Relaxed structures from a DFT study of H2O adsorbed on fluorinated monoclinic HfO2(001), with 7.6 bridging F per nm²

They can include metastable forms and reference structures, such as a clean host or a free molecule. Learned potentials proposed many of the starting structures, and made any amorphous part.

A slab (F16H2Hf32O57), relaxed in r2SCAN+rVV10 with the first 28 atoms held:
107
Lattice="10.179 0 0 0 10.3684 0 0 0 27" pbc="T T F"
F 4.031 1.17 5
F 9.121 1.17 5
F 4.032 6.354 5
F 9.121 6.354 5
O 4.256 3.743 5.235
O 9.346 3.743 5.235
O 4.256 8.927 5.235
O 9.346 8.927 5.235
F 1.398 0.967 5.609
F 6.487 0.967 5.609
F 1.398 6.151 5.609
F 6.488 6.151 5.609
Hf 3.034 4.912 6.149
Hf 8.123 4.912 6.149
Hf 3.034 10.096 6.149
Hf 8.123 10.096 6.149
Hf 0.001 2.387 6.374
Hf 5.09 2.387 6.374
Hf 0.001 7.572 6.374
Hf 5.09 7.572 6.374
O 1.676 3.53 6.748
O 6.765 3.53 6.748
O 1.676 8.714 6.748
O 6.765 8.714 6.748
O 3.606 1.24 7.465
O 8.695 1.24 7.466
O 3.606 6.424 7.466
O 8.695 6.424 7.465
O 4.038 3.889 7.767
O 9.126 3.888 7.768
O 4.04 9.074 7.772
O 9.124 9.073 7.774
O 0.852 1.598 8.262
O 5.943 1.597 8.268
O 0.853 6.783 8.261
O 5.942 6.783 8.263
Hf 2.462 2.771 8.662
Hf 7.55 2.776 8.666
Hf 2.461 7.957 8.663
Hf 7.545 7.963 8.671
Hf 4.717 0.222 9.121
Hf 9.797 0.227 9.113
Hf 4.707 5.41 9.11
Hf 9.793 5.412 9.11
O 1.268 4.218 9.442
O 1.275 9.407 9.442
O 6.355 4.216 9.45
O 6.366 9.402 9.467
O 3.144 1.323 10.058
O 8.227 1.325 10.064
O 3.14 6.508 10.051
O 8.225 6.514 10.056
O 3.613 3.843 10.336
O 8.7 3.849 10.34
O 3.621 9.027 10.348
O 8.712 9.037 10.36
O 0.397 0.948 10.948
O 0.392 6.136 10.943
O 5.484 0.943 10.974
O 5.486 6.138 10.95
Hf 2.047 4.95 11.272
Hf 7.141 4.945 11.286
Hf 2.049 10.123 11.282
Hf 7.16 10.136 11.322
Hf 4.287 2.398 11.729
Hf 9.366 2.386 11.735
Hf 4.312 7.589 11.735
Hf 9.382 7.589 11.74
O 0.81 3.571 12.115
O 5.897 3.566 12.122
O 0.856 8.706 12.095
O 5.934 8.741 12.136
O 2.695 1.288 12.645
O 2.733 6.467 12.63
O 7.8 6.473 12.641
O 7.782 1.299 12.667
O 3.151 3.938 12.906
O 8.236 3.939 12.919
O 3.171 9.129 12.93
O 8.277 9.134 12.969
O 10.135 1.672 13.612
O 0 6.797 13.64
O 5.007 1.687 13.69
O 5.071 6.849 13.668
Hf 1.648 2.78 13.969
Hf 6.737 2.768 14.01
Hf 1.687 7.914 13.992
Hf 6.769 7.974 14.027
Hf 3.733 5.436 14.248
Hf 3.678 0.262 14.272
Hf 8.803 5.444 14.251
Hf 8.826 0.296 14.387
F 0.309 9.313 14.677
F 0.283 4.196 14.776
F 5.39 4.238 14.779
F 5.356 9.427 14.751
O 2.341 1.357 15.188
O 7.48 1.423 15.206
O 2.493 6.566 15.18
O 7.59 6.609 15.182
F 2.761 3.93 15.365
F 7.852 3.969 15.394
F 2.746 9.138 15.402
F 7.796 9.168 15.436
H 0.755 0.897 16.128
O 9.963 0.814 16.27
H 9.641 1.594 16.735

A slab (F16H2Hf32O57), relaxed in r2SCAN+rVV10 with the first 28 atoms held:
107
Lattice="10.179 0 0 0 10.3684 0 0 0 27" pbc="T T F"
F 4.031 1.17 5
F 9.121 1.17 5
F 4.032 6.354 5
F 9.121 6.354 5
O 4.256 3.743 5.235
O 9.346 3.743 5.235
O 4.256 8.927 5.235
O 9.346 8.927 5.235
F 1.398 0.967 5.609
F 6.487 0.967 5.609
F 1.398 6.151 5.609
F 6.488 6.151 5.609
Hf 3.034 4.912 6.149
Hf 8.123 4.912 6.149
Hf 3.034 10.096 6.149
Hf 8.123 10.096 6.149
Hf 0.001 2.387 6.374
Hf 5.09 2.387 6.374
Hf 0.001 7.572 6.374
Hf 5.09 7.572 6.374
O 1.676 3.53 6.748
O 6.765 3.53 6.748
O 1.676 8.714 6.748
O 6.765 8.714 6.748
O 3.606 1.24 7.465
O 8.695 1.24 7.466
O 3.606 6.424 7.466
O 8.695 6.424 7.465
O 4.038 3.889 7.767
O 9.126 3.888 7.768
O 4.04 9.074 7.772
O 9.124 9.073 7.774
O 0.852 1.598 8.262
O 5.943 1.597 8.268
O 0.853 6.783 8.261
O 5.941 6.783 8.263
Hf 2.462 2.771 8.662
Hf 7.55 2.776 8.666
Hf 2.461 7.957 8.663
Hf 7.545 7.962 8.67
Hf 4.717 0.222 9.121
Hf 9.797 0.227 9.113
Hf 4.706 5.41 9.11
Hf 9.793 5.412 9.11
O 1.268 4.218 9.443
O 1.275 9.408 9.442
O 6.355 4.216 9.45
O 6.365 9.402 9.467
O 3.144 1.323 10.058
O 8.226 1.325 10.064
O 3.14 6.508 10.051
O 8.225 6.513 10.056
O 3.613 3.843 10.336
O 8.7 3.849 10.34
O 3.621 9.027 10.348
O 8.711 9.037 10.36
O 0.396 0.948 10.948
O 0.391 6.137 10.943
O 5.484 0.943 10.973
O 5.486 6.138 10.95
Hf 7.141 4.945 11.286
Hf 2.047 4.95 11.272
Hf 2.049 10.123 11.281
Hf 7.16 10.137 11.322
Hf 4.287 2.398 11.729
Hf 9.366 2.386 11.735
Hf 4.312 7.589 11.734
Hf 9.382 7.589 11.74
O 0.81 3.572 12.116
O 5.897 3.566 12.122
O 0.856 8.706 12.095
O 5.934 8.742 12.136
O 2.694 1.288 12.645
O 2.732 6.467 12.63
O 7.8 6.473 12.641
O 7.783 1.299 12.666
O 3.151 3.938 12.906
O 8.236 3.939 12.919
O 3.171 9.13 12.93
O 8.277 9.134 12.969
O 10.135 1.672 13.613
O 0 6.797 13.64
O 5.007 1.687 13.689
O 5.071 6.85 13.668
Hf 1.648 2.781 13.97
Hf 6.736 2.769 14.01
Hf 1.686 7.915 13.993
Hf 6.769 7.974 14.027
Hf 3.732 5.437 14.248
Hf 3.678 0.263 14.272
Hf 8.802 5.445 14.251
Hf 8.825 0.297 14.386
F 0.307 9.312 14.678
F 0.282 4.196 14.777
F 5.389 4.238 14.78
F 5.355 9.428 14.751
O 2.344 1.361 15.19
O 7.48 1.424 15.205
O 2.494 6.569 15.181
O 7.59 6.61 15.182
F 2.76 3.932 15.365
F 7.85 3.97 15.393
F 2.744 9.14 15.401
F 7.794 9.17 15.436
H 0.757 0.895 16.126
O 9.964 0.812 16.271
H 9.645 1.594 16.734

A slab (F16H2Hf32O57), relaxed in r2SCAN+rVV10 with the first 28 atoms held:
107
Lattice="10.179 0 0 0 10.3684 0 0 0 27" pbc="T T F"
F 4.031 1.17 5
F 9.121 1.17 5
F 4.032 6.354 5
F 9.121 6.354 5
O 4.256 3.743 5.235
O 9.346 3.743 5.235
O 4.256 8.927 5.235
O 9.346 8.927 5.235
F 1.398 0.967 5.609
F 6.487 0.967 5.609
F 1.398 6.151 5.609
F 6.488 6.151 5.609
Hf 3.034 4.912 6.149
Hf 8.123 4.912 6.149
Hf 3.034 10.096 6.149
Hf 8.123 10.096 6.149
Hf 0.001 2.387 6.374
Hf 5.09 2.387 6.374
Hf 0.001 7.572 6.374
Hf 5.09 7.572 6.374
O 1.676 3.53 6.748
O 6.765 3.53 6.748
O 1.676 8.714 6.748
O 6.765 8.714 6.748
O 3.606 1.24 7.465
O 8.695 1.24 7.466
O 3.606 6.424 7.466
O 8.695 6.424 7.465
O 4.037 3.888 7.768
O 9.128 3.889 7.767
O 4.035 9.073 7.774
O 9.129 9.074 7.772
O 0.853 1.597 8.268
O 5.941 1.598 8.263
O 0.852 6.784 8.264
O 5.942 6.783 8.261
Hf 2.46 2.776 8.666
Hf 7.551 2.771 8.662
Hf 2.456 7.963 8.671
Hf 7.55 7.957 8.663
Hf 4.707 0.227 9.113
Hf 9.806 0.222 9.121
Hf 4.704 5.412 9.111
Hf 9.796 5.41 9.109
O 6.357 4.217 9.443
O 6.364 9.407 9.442
O 1.266 4.216 9.45
O 1.276 9.402 9.467
O 3.137 1.325 10.064
O 8.233 1.323 10.058
O 3.135 6.513 10.057
O 8.23 6.508 10.05
O 3.61 3.848 10.34
O 8.703 3.843 10.336
O 8.711 9.027 10.348
O 3.622 9.036 10.359
O 5.486 0.948 10.948
O 5.481 6.136 10.943
O 0.394 0.943 10.973
O 0.397 6.138 10.95
Hf 2.051 4.945 11.286
Hf 7.137 4.95 11.272
Hf 2.07 10.136 11.322
Hf 7.138 10.123 11.282
Hf 4.276 2.386 11.735
Hf 9.376 2.398 11.729
Hf 4.292 7.588 11.739
Hf 9.402 7.589 11.734
O 0.807 3.566 12.122
O 5.899 3.572 12.116
O 0.844 8.742 12.136
O 5.945 8.706 12.095
O 7.784 1.288 12.645
O 2.71 6.473 12.641
O 7.822 6.467 12.629
O 2.694 1.299 12.667
O 3.147 3.939 12.92
O 8.241 3.938 12.907
O 8.261 9.129 12.93
O 3.188 9.133 12.969
O 5.046 1.672 13.613
O 5.089 6.796 13.64
O 10.096 1.687 13.689
O 10.16 6.849 13.668
Hf 1.647 2.768 14.01
Hf 6.738 2.78 13.97
Hf 6.776 7.915 13.992
Hf 1.679 7.974 14.027
Hf 8.822 5.436 14.248
Hf 8.767 0.263 14.272
Hf 3.713 5.444 14.251
Hf 3.736 0.296 14.386
F 5.396 9.31 14.677
F 0.3 4.238 14.779
F 5.371 4.195 14.778
F 0.265 9.426 14.751
O 2.391 1.424 15.206
O 7.434 1.361 15.19
O 2.5 6.61 15.181
O 7.584 6.568 15.18
F 7.85 3.932 15.365
F 2.761 3.969 15.394
F 7.832 9.14 15.401
F 2.704 9.169 15.436
H 5.845 0.893 16.127
O 4.874 0.81 16.271
H 4.555 1.593 16.733
